Relaxed structures: Fm-3m Xe(100) on P-62m CaAgP(10-10)

5 cells of Xe(100) on 3 of CaAgP(10-10), with [011] along [0001]; the film is strained by −2.9% and −3.6% in the plane and +4.1% along its normal. The learned potential PET-MAD placed the film on the substrate, for up to three pairs of terminations. DFT then relaxed up to 6 Å on each side of the interface, with the rest of the substrate held and the rest of the film rigid, and the same atoms of each slab alone.

The interface (Ag36Ca36P36Xe30), relaxed in r2SCAN+rVV10:
138
Lattice="4.1728 0 0 0 21.012 0 0 0 56" pbc="T T F"
Ca 4.171 1.841 6.918
Ca 4.171 8.845 6.918
Ca 4.171 15.849 6.918
P 2.083 0.095 7.37
P 2.083 7.099 7.37
P 2.083 14.103 7.37
Ag 2.081 4.626 8.005
Ag 2.081 11.63 8.005
Ag 2.081 18.634 8.005
P 0 3.505 9.296
Ca 4.17 6.436 9.326
P 0 10.509 9.296
Ca 4.17 13.44 9.326
P 0 17.513 9.296
Ca 4.17 20.444 9.326
Ag 2.085 1.779 9.393
Ag 2.085 8.783 9.393
Ag 2.085 15.787 9.393
Ag 2.085 4.391 10.908
Ag 2.085 11.395 10.908
Ag 2.085 18.399 10.908
P 2.085 0.011 11.411
P 2.085 7.015 11.411
P 2.085 14.019 11.411
Ca 0 2.057 11.859
Ca 0 9.061 11.859
Ca 0 16.065 11.859
Ca 0 5.559 12.92
Ca 0 12.563 12.92
Ca 0 19.567 12.92
P 2.086 3.502 13.4
P 2.086 10.506 13.4
P 2.086 17.51 13.4
Ag 2.086 0.879 13.899
Ag 2.086 7.883 13.899
Ag 2.086 14.887 13.899
P 0 0 15.422
Ca 0 2.889 15.422
Ag 2.086 5.245 15.422
P 0 7.004 15.422
Ca 0 9.893 15.422
Ag 2.086 12.249 15.422
P 0 14.008 15.422
Ca 0 16.897 15.422
Ag 2.086 19.253 15.422
Ag 2.086 0.879 16.945
Ag 2.086 7.883 16.945
Ag 2.086 14.887 16.945
P 2.086 3.502 17.444
P 2.086 10.506 17.444
P 2.086 17.51 17.444
Ca 0 5.559 17.924
Ca 0 12.563 17.924
Ca 0 19.567 17.924
Ca 0 2.057 18.985
Ca 0 9.061 18.985
Ca 0 16.065 18.985
P 2.086 0 19.466
P 2.086 7.004 19.466
P 2.086 14.008 19.466
Ag 2.086 4.381 19.965
Ag 2.086 11.385 19.965
Ag 2.086 18.389 19.965
Ag 2.086 1.744 21.488
P 0 3.502 21.488
Ca 0 6.391 21.488
Ag 2.086 8.747 21.488
P 0 10.506 21.488
Ca 0 13.395 21.488
Ag 2.086 15.751 21.488
P 0 17.51 21.488
Ca 0 20.399 21.488
Ag 2.086 4.381 23.011
Ag 2.086 11.385 23.011
Ag 2.086 18.389 23.011
P 2.086 0 23.509
P 2.086 7.004 23.509
P 2.086 14.008 23.509
Ca 0 2.057 23.99
Ca 0 9.061 23.99
Ca 0 16.065 23.99
Ca 0 5.549 25.066
Ca 0 12.551 25.062
Ca 0.001 19.558 25.062
P 2.087 3.497 25.51
P 2.087 10.498 25.513
P 2.087 17.502 25.506
Ag 2.087 0.86 25.994
Ag 2.086 7.861 25.996
Ag 2.087 14.863 25.994
Ag 2.088 5.266 27.542
Ag 2.087 12.264 27.539
Ag 2.089 19.272 27.528
Ca 0.002 2.906 27.582
P 0.001 6.985 27.645
Ca 0 9.909 27.585
P 0.002 13.994 27.627
Ca 0.002 16.91 27.573
P 0.002 20.998 27.626
Ag 2.088 1.09 28.902
Ag 2.087 8.098 28.895
Ag 2.088 15.101 28.898
P 2.089 3.574 29.544
P 2.09 17.586 29.538
P 2.087 10.584 29.562
Ca 0.003 5.311 30.011
Ca 0 12.34 29.979
Ca 0.004 19.326 29.967
Xe 4.17 7.909 32.432
Xe 4.161 16.172 32.9
Xe 4.05 20.598 33.076
Xe 0.02 3.697 33.196
Xe 4.119 12.039 33.336
Xe 2.075 5.841 36.141
Xe 2.023 18.378 36.112
Xe 2.059 1.589 36.237
Xe 2.046 9.932 36.212
Xe 2.059 14.223 36.243
Xe 4.151 3.687 39.351
Xe 4.151 7.889 39.351
Xe 4.151 12.091 39.351
Xe 4.151 16.294 39.351
Xe 4.151 20.496 39.351
Xe 2.065 1.586 42.538
Xe 2.065 5.788 42.538
Xe 2.065 9.99 42.538
Xe 2.065 14.193 42.538
Xe 2.065 18.395 42.538
Xe 4.14 3.675 45.775
Xe 4.14 7.877 45.775
Xe 4.14 12.08 45.775
Xe 4.14 16.282 45.775
Xe 4.14 20.485 45.775
Xe 2.043 1.585 49.055
Xe 2.043 5.787 49.055
Xe 2.043 9.989 49.055
Xe 2.043 14.192 49.055
Xe 2.043 18.394 49.055

The strained slab of Fm-3m Xe(100) alone (Xe30), relaxed in r2SCAN+rVV10:
30
Lattice="4.1728 0 0 0 21.012 0 0 0 30.24" pbc="T T F"
Xe 4.143 3.689 7.044
Xe 4.15 7.887 7.041
Xe 4.142 12.094 7.012
Xe 4.145 16.298 7.033
Xe 4.132 20.509 7.023
Xe 2.079 1.567 10.283
Xe 2.075 5.771 10.297
Xe 2.071 9.982 10.283
Xe 2.08 14.187 10.29
Xe 2.083 18.385 10.287
Xe 4.169 3.688 13.524
Xe 4.169 7.89 13.524
Xe 4.169 12.092 13.524
Xe 4.169 16.295 13.524
Xe 4.169 20.497 13.524
Xe 2.082 1.586 16.711
Xe 2.082 5.789 16.711
Xe 2.082 9.991 16.711
Xe 2.082 14.194 16.711
Xe 2.082 18.396 16.711
Xe 4.157 3.676 19.948
Xe 4.157 7.878 19.948
Xe 4.157 12.081 19.948
Xe 4.157 16.283 19.948
Xe 4.157 20.485 19.948
Xe 2.061 1.585 23.228
Xe 2.061 5.788 23.228
Xe 2.061 9.99 23.228
Xe 2.061 14.193 23.228
Xe 2.061 18.395 23.228

The interface (Ag36Ca36P36Xe30), relaxed in r2SCAN+rVV10:
138
Lattice="4.1728 0 0 0 21.012 0 0 0 56" pbc="T T F"
P 0.003 0.016 7.167
Ca 4.172 2.828 7.176
P 0.003 7.02 7.167
Ca 4.172 9.832 7.176
P 0.003 14.024 7.167
Ca 4.172 16.836 7.176
Ag 2.088 5.462 7.317
Ag 2.088 12.466 7.317
Ag 2.088 19.47 7.317
Ag 2.083 0.912 8.643
Ag 2.083 7.916 8.643
Ag 2.083 14.92 8.643
P 2.087 3.493 9.047
P 2.087 10.497 9.047
P 2.087 17.501 9.047
Ca 4.172 5.591 9.651
Ca 4.172 12.595 9.651
Ca 4.172 19.599 9.651
Ca 4.172 2.028 10.678
Ca 4.172 9.032 10.678
Ca 4.172 16.036 10.678
P 2.086 -0.001 11.188
P 2.086 7.003 11.188
P 2.086 14.007 11.188
Ag 2.086 4.381 11.657
Ag 2.086 11.385 11.657
Ag 2.086 18.389 11.657
Ag 2.086 1.744 13.18
P 0 3.502 13.18
Ca 0 6.391 13.18
Ag 2.086 8.747 13.18
P 0 10.506 13.18
Ca 0 13.395 13.18
Ag 2.086 15.751 13.18
P 0 17.51 13.18
Ca 0 20.399 13.18
Ag 2.086 4.381 14.703
Ag 2.086 11.385 14.703
Ag 2.086 18.389 14.703
P 2.086 0 15.202
P 2.086 7.004 15.202
P 2.086 14.008 15.202
Ca 0 2.057 15.682
Ca 0 9.061 15.682
Ca 0 16.065 15.682
Ca 0 5.559 16.744
Ca 0 12.563 16.744
Ca 0 19.567 16.744
P 2.086 3.502 17.224
P 2.086 10.506 17.224
P 2.086 17.51 17.224
Ag 2.086 0.879 17.723
Ag 2.086 7.883 17.723
Ag 2.086 14.887 17.723
P 0 0 19.246
Ca 0 2.889 19.246
Ag 2.086 5.245 19.246
P 0 7.004 19.246
Ca 0 9.893 19.246
Ag 2.086 12.249 19.246
P 0 14.008 19.246
Ca 0 16.897 19.246
Ag 2.086 19.253 19.246
Ag 2.086 0.879 20.769
Ag 2.086 7.883 20.769
Ag 2.086 14.887 20.769
P 2.086 3.502 21.268
P 2.086 10.506 21.268
P 2.086 17.51 21.268
Ca 0 5.559 21.748
Ca 0 12.563 21.748
Ca 0 19.567 21.748
Ca 0 2.057 22.809
Ca 0 9.061 22.809
Ca 0 16.065 22.809
P 2.086 0 23.29
P 2.086 7.004 23.29
P 2.086 14.008 23.29
Ag 2.086 4.381 23.789
Ag 2.086 11.385 23.789
Ag 2.086 18.389 23.789
Ag 2.085 1.747 25.288
P 4.172 3.52 25.255
Ca 4.171 6.395 25.341
Ag 2.085 8.747 25.287
P 4.171 10.525 25.256
Ca 4.17 13.405 25.334
Ag 2.085 15.755 25.285
P 4.172 17.53 25.252
Ca 4.171 20.407 25.338
Ag 2.083 4.42 26.814
Ag 2.082 11.422 26.805
Ag 2.083 18.428 26.809
P 2.084 6.976 27.379
P 2.079 13.985 27.376
P 2.084 20.983 27.378
Ca 0 16.204 27.748
Ca 4.17 2.197 27.758
Ca 4.168 9.194 27.757
Ca 4.16 12.482 29.019
Ca 4.169 19.487 29.043
Ca 4.169 5.475 29.053
P 2.082 3.607 29.281
P 2.076 10.62 29.28
P 2.082 17.62 29.275
Ag 2.083 1.164 29.589
Ag 2.083 8.181 29.588
Ag 2.086 15.186 29.592
Xe 2.87 13.786 32.413
Xe 4.136 1.055 32.535
Xe 4.126 5.549 32.561
Xe 0.021 9.745 32.819
Xe 0.033 17.806 32.848
Xe 2.012 3.288 35.768
Xe 2.057 7.489 35.872
Xe 2.066 20.096 35.87
Xe 1.992 11.7 35.97
Xe 2.019 15.87 35.986
Xe 4.117 1.181 39.068
Xe 4.117 5.384 39.068
Xe 4.117 9.586 39.068
Xe 4.117 13.788 39.068
Xe 4.117 17.991 39.068
Xe 2.031 3.282 42.255
Xe 2.031 7.485 42.255
Xe 2.031 11.687 42.255
Xe 2.031 15.89 42.255
Xe 2.031 20.092 42.255
Xe 4.105 1.169 45.492
Xe 4.105 5.372 45.492
Xe 4.105 9.574 45.492
Xe 4.105 13.776 45.492
Xe 4.105 17.979 45.492
Xe 2.009 3.281 48.772
Xe 2.009 7.484 48.772
Xe 2.009 11.686 48.772
Xe 2.009 15.888 48.772
Xe 2.009 20.091 48.772

The interface (Ag36Ca36P36Xe30), relaxed in r2SCAN+rVV10:
138
Lattice="4.1728 0 0 0 21.012 0 0 0 56" pbc="T T F"
Ag 2.085 1.207 6.932
Ag 2.085 8.211 6.932
Ag 2.085 15.215 6.932
P 2.087 3.642 7.198
P 2.087 10.646 7.198
P 2.087 17.65 7.198
Ca 0.001 5.488 7.457
Ca 0.001 12.492 7.457
Ca 0.001 19.496 7.457
Ca 4.171 2.212 8.741
Ca 4.171 9.216 8.741
Ca 4.171 16.22 8.741
P 2.086 6.979 9.141
P 2.086 13.983 9.141
P 2.086 20.987 9.141
Ag 2.081 4.417 9.688
Ag 2.081 11.421 9.688
Ag 2.081 18.425 9.688
Ag 2.087 1.753 11.189
Ca 4.172 6.405 11.158
Ag 2.087 8.757 11.189
Ca 4.172 13.409 11.158
Ag 2.087 15.761 11.189
Ca 4.172 20.413 11.158
P 0.002 3.528 11.255
P 0.002 10.532 11.255
P 0.002 17.536 11.255
Ag 2.086 4.381 12.7
Ag 2.086 11.385 12.7
Ag 2.086 18.389 12.7
P 2.086 0 13.199
P 2.086 7.004 13.199
P 2.086 14.008 13.199
Ca 0 2.057 13.679
Ca 0 9.061 13.679
Ca 0 16.065 13.679
Ca 0 5.559 14.741
Ca 0 12.563 14.741
Ca 0 19.567 14.741
P 2.086 3.502 15.221
P 2.086 10.506 15.221
P 2.086 17.51 15.221
Ag 2.086 0.879 15.72
Ag 2.086 7.883 15.72
Ag 2.086 14.887 15.72
P 0 0 17.243
Ca 0 2.889 17.243
Ag 2.086 5.245 17.243
P 0 7.004 17.243
Ca 0 9.893 17.243
Ag 2.086 12.249 17.243
P 0 14.008 17.243
Ca 0 16.897 17.243
Ag 2.086 19.253 17.243
Ag 2.086 0.879 18.766
Ag 2.086 7.883 18.766
Ag 2.086 14.887 18.766
P 2.086 3.502 19.265
P 2.086 10.506 19.265
P 2.086 17.51 19.265
Ca 0 5.559 19.745
Ca 0 12.563 19.745
Ca 0 19.567 19.745
Ca 0 2.057 20.806
Ca 0 9.061 20.806
Ca 0 16.065 20.806
P 2.086 0 21.287
P 2.086 7.004 21.287
P 2.086 14.008 21.287
Ag 2.086 4.381 21.785
Ag 2.086 11.385 21.785
Ag 2.086 18.389 21.785
Ag 2.086 1.744 23.308
P 0 3.502 23.308
Ca 0 6.391 23.308
Ag 2.086 8.747 23.308
P 0 10.506 23.308
Ca 0 13.395 23.308
Ag 2.086 15.751 23.308
P 0 17.51 23.308
Ca 0 20.399 23.308
Ag 2.084 4.384 24.815
Ag 2.085 11.386 24.812
Ag 2.084 18.391 24.817
P 2.084 7.003 25.295
P 2.085 14.005 25.291
P 2.084 21.01 25.292
Ca 4.17 2.029 25.817
Ca 4.17 9.033 25.823
Ca 4.17 16.041 25.82
Ca 4.17 12.582 26.846
Ca 4.169 5.581 26.857
Ca 4.169 19.589 26.858
P 2.081 3.484 27.436
P 2.083 10.483 27.447
P 2.082 17.496 27.438
Ag 2.082 0.916 27.838
Ag 2.084 7.92 27.846
Ag 2.083 14.934 27.826
Ag 2.083 12.491 29.132
Ag 2.083 5.48 29.154
Ag 2.081 19.491 29.157
P 4.165 0.037 29.312
Ca 4.168 2.828 29.31
P 4.166 7.037 29.321
Ca 4.17 9.832 29.331
P 4.169 14.046 29.29
Ca 4.168 16.842 29.32
Xe 2.059 16.249 32.192
Xe 4.147 11.388 32.471
Xe 0.333 3.5 32.59
Xe 1.963 7.599 32.941
Xe 1.917 20.427 32.94
Xe 2.034 13.717 35.598
Xe 4 17.763 35.818
Xe 3.809 1.204 36.189
Xe 3.708 5.47 36.17
Xe 3.822 9.715 36.215
Xe 1.687 3.309 39.322
Xe 1.687 7.511 39.322
Xe 1.687 11.714 39.322
Xe 1.687 15.916 39.322
Xe 1.687 20.119 39.322
Xe 3.773 1.208 42.509
Xe 3.773 5.41 42.509
Xe 3.773 9.613 42.509
Xe 3.773 13.815 42.509
Xe 3.773 18.017 42.509
Xe 1.675 3.297 45.746
Xe 1.675 7.5 45.746
Xe 1.675 11.702 45.746
Xe 1.675 15.905 45.746
Xe 1.675 20.107 45.746
Xe 3.752 1.207 49.026
Xe 3.752 5.409 49.026
Xe 3.752 9.612 49.026
Xe 3.752 13.814 49.026
Xe 3.752 18.017 49.026
